Relaxed structures from a DFT study of CH3OH adsorbed on Si-terminated CoSi2(111)

They can include metastable forms and reference structures, such as a clean host or a free molecule. Learned potentials proposed many of the starting structures, and made any amorphous part.

A slab (CCo36H4OSi72), relaxed in rev-vdW-DF2 with the first 54 atoms held:
114
Lattice="11.3475 0 0 -5.6737 9.8272 0 0 0 27.5" pbc="T T F"
Si 0 2.184 6
Si 3.783 2.184 6
Si 7.565 2.184 6
Si -1.891 5.46 6
Si 1.891 5.46 6
Si 5.674 5.46 6
Si -3.782 8.735 6
Si 0 8.735 6
Si 3.783 8.735 6
Co 1.891 1.092 6.772
Co 5.674 1.092 6.772
Co 9.456 1.092 6.772
Co 0 4.368 6.772
Co 3.783 4.368 6.772
Co 7.565 4.368 6.772
Co -1.891 7.643 6.772
Co 1.891 7.643 6.772
Co 5.674 7.643 6.772
Si 0 0 7.544
Si 3.783 0 7.544
Si 7.565 0 7.544
Si -1.891 3.276 7.544
Si 1.891 3.276 7.544
Si 5.674 3.276 7.544
Si -3.783 6.552 7.544
Si 0 6.552 7.544
Si 3.783 6.552 7.544
Si 1.891 1.092 9.088
Si 5.674 1.092 9.088
Si 9.456 1.092 9.088
Si 0 4.368 9.088
Si 3.783 4.368 9.088
Si 7.565 4.368 9.088
Si -1.891 7.643 9.088
Si 1.891 7.643 9.088
Si 5.674 7.643 9.088
Co 0 0 9.861
Co 3.783 0 9.861
Co 7.565 0 9.861
Co -1.891 3.276 9.861
Co 1.891 3.276 9.861
Co 5.674 3.276 9.861
Co -3.783 6.552 9.861
Co 0 6.552 9.861
Co 3.783 6.552 9.861
Si 0 2.184 10.633
Si 3.783 2.184 10.633
Si 7.565 2.184 10.633
Si -1.891 5.46 10.633
Si 1.891 5.46 10.633
Si 5.674 5.46 10.633
Si -3.782 8.735 10.633
Si 0 8.735 10.633
Si 3.783 8.735 10.633
Si -1.858 3.256 12.192
Si 1.928 3.257 12.193
Si 5.708 3.253 12.191
Si -3.75 6.531 12.193
Si 0.035 6.531 12.196
Si 3.818 6.53 12.193
Si -5.64 9.809 12.188
Si -1.856 9.808 12.194
Si 1.925 9.807 12.193
Co 0.033 2.17 12.935
Co 3.816 2.166 12.936
Co 7.594 2.166 12.936
Co -1.861 5.442 12.941
Co 1.925 5.442 12.944
Co 5.705 5.434 12.934
Co -3.749 8.718 12.938
Co 0.031 8.717 12.942
Co 3.812 8.716 12.938
Si 1.915 1.076 13.704
Si 5.699 1.077 13.716
Si 9.486 1.076 13.7
Si 0.026 4.355 13.713
Si 3.809 4.35 13.718
Si 7.59 4.351 13.715
Si -1.865 7.628 13.713
Si 1.917 7.629 13.715
Si 5.7 7.628 13.694
Si 5.699 5.431 15.249
Si 0.027 2.184 15.252
Si 3.809 2.168 15.253
Si 7.59 2.168 15.253
Si -1.866 5.444 15.26
Si 1.921 5.444 15.265
Si -3.753 8.716 15.261
Si 0.027 8.721 15.262
Si 3.806 8.717 15.259
Co 1.907 1.079 16.001
Co 5.698 1.077 16.02
Co 9.491 1.077 15.994
Co 3.806 4.349 16.024
Co 0.025 4.36 16.02
Co 7.59 4.35 16.021
Co -1.866 7.63 16.017
Co 1.915 7.629 16.02
Co 5.697 7.619 15.984
Si -1.871 3.258 16.688
Si 1.908 3.256 16.695
Si 5.693 3.263 16.698
Si -3.772 6.541 16.683
Si 0.018 6.543 16.698
Si 3.812 6.542 16.691
Si -5.646 9.806 16.677
Si -1.881 9.822 16.689
Si 1.92 9.823 16.688
O 5.673 9.483 18.646
H 5.218 8.614 18.738
H 9.755 0.834 19.377
H 0.045 1.578 19.356
C 10.823 0.665 19.567
H 11.009 0.323 20.591

A slab (CCo36H4OSi72), relaxed in rev-vdW-DF2 with the first 54 atoms held:
114
Lattice="11.3475 0 0 -5.6737 9.8272 0 0 0 27.5" pbc="T T F"
Si 0 2.184 6
Si 3.783 2.184 6
Si 7.565 2.184 6
Si -1.891 5.46 6
Si 1.891 5.46 6
Si 5.674 5.46 6
Si -3.782 8.735 6
Si 0 8.735 6
Si 3.783 8.735 6
Co 1.891 1.092 6.772
Co 5.674 1.092 6.772
Co 9.456 1.092 6.772
Co 0 4.368 6.772
Co 3.783 4.368 6.772
Co 7.565 4.368 6.772
Co -1.891 7.643 6.772
Co 1.891 7.643 6.772
Co 5.674 7.643 6.772
Si 0 0 7.544
Si 3.783 0 7.544
Si 7.565 0 7.544
Si -1.891 3.276 7.544
Si 1.891 3.276 7.544
Si 5.674 3.276 7.544
Si -3.783 6.552 7.544
Si 0 6.552 7.544
Si 3.783 6.552 7.544
Si 1.891 1.092 9.088
Si 5.674 1.092 9.088
Si 9.456 1.092 9.088
Si 0 4.368 9.088
Si 3.783 4.368 9.088
Si 7.565 4.368 9.088
Si -1.891 7.643 9.088
Si 1.891 7.643 9.088
Si 5.674 7.643 9.088
Co 0 0 9.861
Co 3.783 0 9.861
Co 7.565 0 9.861
Co -1.891 3.276 9.861
Co 1.891 3.276 9.861
Co 5.674 3.276 9.861
Co -3.783 6.552 9.861
Co 0 6.552 9.861
Co 3.783 6.552 9.861
Si 0 2.184 10.633
Si 3.783 2.184 10.633
Si 7.565 2.184 10.633
Si -1.891 5.46 10.633
Si 1.891 5.46 10.633
Si 5.674 5.46 10.633
Si -3.782 8.735 10.633
Si 0 8.735 10.633
Si 3.783 8.735 10.633
Si -1.855 3.255 12.193
Si 1.929 3.257 12.191
Si 5.707 3.257 12.193
Si -3.748 6.532 12.196
Si 0.035 6.529 12.193
Si 3.816 6.53 12.193
Si -5.639 9.809 12.193
Si -1.859 9.808 12.193
Si 1.924 9.807 12.188
Co 0.038 2.169 12.934
Co 3.813 2.167 12.936
Co 7.596 2.167 12.939
Co -1.859 5.44 12.942
Co 1.923 5.439 12.936
Co 5.705 5.443 12.942
Co -3.753 8.718 12.943
Co 0.028 8.715 12.935
Co 3.815 8.716 12.937
Si 1.919 1.079 13.717
Si 5.702 1.075 13.704
Si 9.483 1.077 13.694
Si 0.028 4.353 13.717
Si 3.808 4.352 13.717
Si 7.591 4.353 13.713
Si -1.867 7.627 13.713
Si 1.917 7.632 13.7
Si 5.699 7.628 13.715
Si 0.04 2.174 15.249
Si 3.81 2.168 15.253
Si 7.593 2.173 15.262
Si -1.863 5.442 15.262
Si 1.919 5.443 15.252
Si 5.699 5.444 15.262
Si -3.757 8.721 15.263
Si 0.013 8.713 15.252
Si 3.813 8.72 15.259
Co 1.921 1.077 16.022
Co 5.702 1.069 16.001
Co 9.49 1.082 15.983
Co 0.028 4.354 16.023
Co 3.809 4.352 16.021
Co 7.589 4.355 16.017
Co -1.872 7.625 16.02
Co 1.912 7.638 15.995
Co 5.698 7.629 16.021
Si 7.59 -0.001 16.678
Si -1.87 3.256 16.684
Si 1.913 3.263 16.699
Si 5.695 3.254 16.692
Si -3.765 6.538 16.698
Si 0.026 6.545 16.688
Si 3.791 6.543 16.686
Si -5.659 9.826 16.69
Si -1.864 9.817 16.697
O 7.895 0.14 18.645
H 8.876 0.192 18.728
H 2.024 7.998 19.378
H 0.551 9.031 19.376
C 1.629 9.003 19.573
H 1.842 9.337 20.595

A slab (CCo36H4OSi72), relaxed in rev-vdW-DF2 with the first 54 atoms held:
114
Lattice="11.3475 0 0 -5.6737 9.8272 0 0 0 27.5" pbc="T T F"
Si 0 2.184 6
Si 3.783 2.184 6
Si 7.565 2.184 6
Si -1.891 5.46 6
Si 1.891 5.46 6
Si 5.674 5.46 6
Si -3.782 8.735 6
Si 0 8.735 6
Si 3.783 8.735 6
Co 1.891 1.092 6.772
Co 5.674 1.092 6.772
Co 9.456 1.092 6.772
Co 0 4.368 6.772
Co 3.783 4.368 6.772
Co 7.565 4.368 6.772
Co -1.891 7.643 6.772
Co 1.891 7.643 6.772
Co 5.674 7.643 6.772
Si 0 0 7.544
Si 3.783 0 7.544
Si 7.565 0 7.544
Si -1.891 3.276 7.544
Si 1.891 3.276 7.544
Si 5.674 3.276 7.544
Si -3.783 6.552 7.544
Si 0 6.552 7.544
Si 3.783 6.552 7.544
Si 1.891 1.092 9.088
Si 5.674 1.092 9.088
Si 9.456 1.092 9.088
Si 0 4.368 9.088
Si 3.783 4.368 9.088
Si 7.565 4.368 9.088
Si -1.891 7.643 9.088
Si 1.891 7.643 9.088
Si 5.674 7.643 9.088
Co 0 0 9.861
Co 3.783 0 9.861
Co 7.565 0 9.861
Co -1.891 3.276 9.861
Co 1.891 3.276 9.861
Co 5.674 3.276 9.861
Co -3.783 6.552 9.861
Co 0 6.552 9.861
Co 3.783 6.552 9.861
Si 0 2.184 10.633
Si 3.783 2.184 10.633
Si 7.565 2.184 10.633
Si -1.891 5.46 10.633
Si 1.891 5.46 10.633
Si 5.674 5.46 10.633
Si -3.782 8.735 10.633
Si 0 8.735 10.633
Si 3.783 8.735 10.633
Si -1.856 3.256 12.196
Si 1.927 3.253 12.193
Si 5.708 3.254 12.193
Si -3.748 6.533 12.193
Si 0.033 6.532 12.193
Si 3.815 6.531 12.188
Si -5.637 9.806 12.193
Si -1.854 9.808 12.191
Si 1.925 9.808 12.193
Co 0.033 2.164 12.942
Co 3.815 2.162 12.936
Co 7.596 2.167 12.942
Co -1.862 5.442 12.943
Co 1.919 5.439 12.935
Co 5.706 5.44 12.937
Co -3.744 8.72 12.934
Co 0.031 8.718 12.936
Co 3.813 8.718 12.939
Si 1.92 1.077 13.717
Si 5.7 1.076 13.716
Si 9.482 1.077 13.713
Si 0.024 4.351 13.713
Si 3.808 4.356 13.7
Si 7.591 4.352 13.715
Si -1.863 7.63 13.717
Si 1.92 7.626 13.704
Si 5.7 7.628 13.694
Si -3.743 8.725 15.249
Si 0.029 2.166 15.262
Si 3.811 2.167 15.252
Si 7.591 2.168 15.262
Si -1.865 5.445 15.263
Si 1.905 5.436 15.252
Si 5.705 5.444 15.258
Si 0.028 8.72 15.253
Si 3.811 8.724 15.261
Co 1.92 1.078 16.023
Co 5.7 1.076 16.021
Co 9.481 1.079 16.017
Co 0.019 4.349 16.019
Co 3.803 4.361 15.995
Co 7.59 4.353 16.021
Co -1.861 7.628 16.022
Co 1.92 7.62 16.001
Co 5.708 7.633 15.984
Si -1.873 3.262 16.698
Si 1.918 3.269 16.687
Si 5.683 3.267 16.686
Si -3.767 6.549 16.69
Si 0.027 6.541 16.696
Si 3.808 6.551 16.678
Si -5.652 9.807 16.684
Si -1.869 9.814 16.699
Si 1.913 9.805 16.692
O 4.11 6.687 18.646
H 5.091 6.728 18.733
H 3.894 4.719 19.377
H 2.428 5.76 19.363
C 3.504 5.727 19.569
H 3.71 6.059 20.593

A slab (CCo36H4OSi72), relaxed in rev-vdW-DF2 with the first 54 atoms held:
114
Lattice="11.3475 0 0 -5.6737 9.8272 0 0 0 27.5" pbc="T T F"
Si 0 2.184 6
Si 3.783 2.184 6
Si 7.565 2.184 6
Si -1.891 5.46 6
Si 1.891 5.46 6
Si 5.674 5.46 6
Si -3.782 8.735 6
Si 0 8.735 6
Si 3.783 8.735 6
Co 1.891 1.092 6.772
Co 5.674 1.092 6.772
Co 9.456 1.092 6.772
Co 0 4.368 6.772
Co 3.783 4.368 6.772
Co 7.565 4.368 6.772
Co -1.891 7.643 6.772
Co 1.891 7.643 6.772
Co 5.674 7.643 6.772
Si 0 0 7.544
Si 3.783 0 7.544
Si 7.565 0 7.544
Si -1.891 3.276 7.544
Si 1.891 3.276 7.544
Si 5.674 3.276 7.544
Si -3.783 6.552 7.544
Si 0 6.552 7.544
Si 3.783 6.552 7.544
Si 1.891 1.092 9.088
Si 5.674 1.092 9.088
Si 9.456 1.092 9.088
Si 0 4.368 9.088
Si 3.783 4.368 9.088
Si 7.565 4.368 9.088
Si -1.891 7.643 9.088
Si 1.891 7.643 9.088
Si 5.674 7.643 9.088
Co 0 0 9.861
Co 3.783 0 9.861
Co 7.565 0 9.861
Co -1.891 3.276 9.861
Co 1.891 3.276 9.861
Co 5.674 3.276 9.861
Co -3.783 6.552 9.861
Co 0 6.552 9.861
Co 3.783 6.552 9.861
Si 0 2.184 10.633
Si 3.783 2.184 10.633
Si 7.565 2.184 10.633
Si -1.891 5.46 10.633
Si 1.891 5.46 10.633
Si 5.674 5.46 10.633
Si -3.782 8.735 10.633
Si 0 8.735 10.633
Si 3.783 8.735 10.633
Si -1.857 3.256 12.192
Si 1.927 3.256 12.193
Si 5.707 3.257 12.191
Si -3.748 6.529 12.193
Si 0.035 6.531 12.196
Si 3.817 6.53 12.194
Si -5.638 9.807 12.188
Si -1.856 9.809 12.193
Si 1.926 9.808 12.192
Co 0.033 2.167 12.938
Co 3.816 2.168 12.936
Co 7.592 2.169 12.933
Co -1.86 5.44 12.943
Co 1.923 5.441 12.943
Co 5.705 5.439 12.936
Co -3.748 8.714 12.935
Co 0.032 8.718 12.941
Co 3.814 8.715 12.939
Si 1.915 1.075 13.7
Si 5.7 1.079 13.716
Si 9.482 1.077 13.694
Si 0.027 4.352 13.715
Si 3.81 4.353 13.718
Si 7.589 4.353 13.717
Si -1.863 7.627 13.714
Si 1.917 7.628 13.713
Si 5.701 7.631 13.704
Si 7.582 2.176 15.249
Si 0.025 2.172 15.259
Si 3.81 2.17 15.252
Si -1.865 5.442 15.263
Si 1.92 5.443 15.264
Si 5.7 5.444 15.253
Si -3.743 8.712 15.252
Si 0.028 8.721 15.26
Si 3.804 8.719 15.261
Co 1.911 1.07 15.994
Co 5.697 1.079 16.021
Co 9.473 1.083 15.984
Co 0.025 4.354 16.021
Co 3.809 4.354 16.023
Co 7.589 4.357 16.022
Co -1.861 7.626 16.02
Co 1.915 7.627 16.017
Co 5.704 7.636 16.001
Si -1.875 3.255 16.693
Si 1.912 3.253 16.686
Si 5.694 3.265 16.699
Si -3.769 6.545 16.694
Si 0.023 6.54 16.699
Si 3.811 6.547 16.691
Si -5.666 9.814 16.678
Si -1.878 9.821 16.686
Si 1.916 9.822 16.685
O 11.099 0.169 18.646
H 10.585 1.003 18.748
H -4.292 8.967 19.346
H 1.578 0.928 19.383
C 0.888 0.094 19.566
H 0.5 0.098 20.59

A slab (CCo36H4OSi72), relaxed in rev-vdW-DF2 with the first 54 atoms held:
114
Lattice="11.3475 0 0 -5.6737 9.8272 0 0 0 27.5" pbc="T T F"
Si 0 2.184 6
Si 3.783 2.184 6
Si 7.565 2.184 6
Si -1.891 5.46 6
Si 1.891 5.46 6
Si 5.674 5.46 6
Si -3.782 8.735 6
Si 0 8.735 6
Si 3.783 8.735 6
Co 1.891 1.092 6.772
Co 5.674 1.092 6.772
Co 9.456 1.092 6.772
Co 0 4.368 6.772
Co 3.783 4.368 6.772
Co 7.565 4.368 6.772
Co -1.891 7.643 6.772
Co 1.891 7.643 6.772
Co 5.674 7.643 6.772
Si 0 0 7.544
Si 3.783 0 7.544
Si 7.565 0 7.544
Si -1.891 3.276 7.544
Si 1.891 3.276 7.544
Si 5.674 3.276 7.544
Si -3.783 6.552 7.544
Si 0 6.552 7.544
Si 3.783 6.552 7.544
Si 1.891 1.092 9.088
Si 5.674 1.092 9.088
Si 9.456 1.092 9.088
Si 0 4.368 9.088
Si 3.783 4.368 9.088
Si 7.565 4.368 9.088
Si -1.891 7.643 9.088
Si 1.891 7.643 9.088
Si 5.674 7.643 9.088
Co 0 0 9.861
Co 3.783 0 9.861
Co 7.565 0 9.861
Co -1.891 3.276 9.861
Co 1.891 3.276 9.861
Co 5.674 3.276 9.861
Co -3.783 6.552 9.861
Co 0 6.552 9.861
Co 3.783 6.552 9.861
Si 0 2.184 10.633
Si 3.783 2.184 10.633
Si 7.565 2.184 10.633
Si -1.891 5.46 10.633
Si 1.891 5.46 10.633
Si 5.674 5.46 10.633
Si -3.782 8.735 10.633
Si 0 8.735 10.633
Si 3.783 8.735 10.633
Si -1.857 3.257 12.192
Si 1.926 3.255 12.188
Si 5.709 3.258 12.193
Si -3.75 6.533 12.191
Si 0.033 6.532 12.192
Si 3.818 6.532 12.193
Si -5.639 9.806 12.194
Si -1.858 9.804 12.193
Si 1.926 9.807 12.196
Co 0.031 2.163 12.939
Co 3.817 2.163 12.935
Co 7.596 2.167 12.942
Co -1.865 5.445 12.933
Co 1.923 5.443 12.938
Co 5.707 5.443 12.937
Co -3.752 8.715 12.936
Co 0.031 8.716 12.943
Co 3.814 8.716 12.943
Si 1.918 1.079 13.704
Si 5.701 1.076 13.714
Si 9.482 1.077 13.713
Si 0.026 4.352 13.694
Si 3.806 4.35 13.7
Si 7.59 4.354 13.716
Si -1.867 7.629 13.717
Si 1.917 7.628 13.715
Si 5.701 7.628 13.718
Si -1.876 5.452 15.249
Si 0.021 2.168 15.261
Si 3.822 2.16 15.252
Si 7.592 2.17 15.26
Si 1.915 5.448 15.259
Si 5.7 5.446 15.253
Si -3.757 8.72 15.253
Si 0.026 8.718 15.263
Si 3.81 8.718 15.264
Co 1.921 1.084 16.001
Co 5.703 1.074 16.02
Co 9.48 1.076 16.017
Co 3.801 4.345 15.995
Co 0.016 4.359 15.984
Co 7.587 4.355 16.021
Co -1.868 7.632 16.022
Co 1.916 7.63 16.021
Co 5.699 7.63 16.023
Si -1.867 3.27 16.685
Si 1.898 3.262 16.677
Si 5.686 3.269 16.687
Si -3.763 6.541 16.699
Si 0.015 6.531 16.693
Si 3.803 6.528 16.687
Si -5.646 9.823 16.691
Si -1.879 9.821 16.694
Si 1.913 9.815 16.699
O 1.634 3.439 18.646
H 1.119 4.273 18.747
H 3.26 2.41 19.349
H 3.458 4.197 19.389
C 2.767 3.363 19.569
H 2.376 3.367 20.592
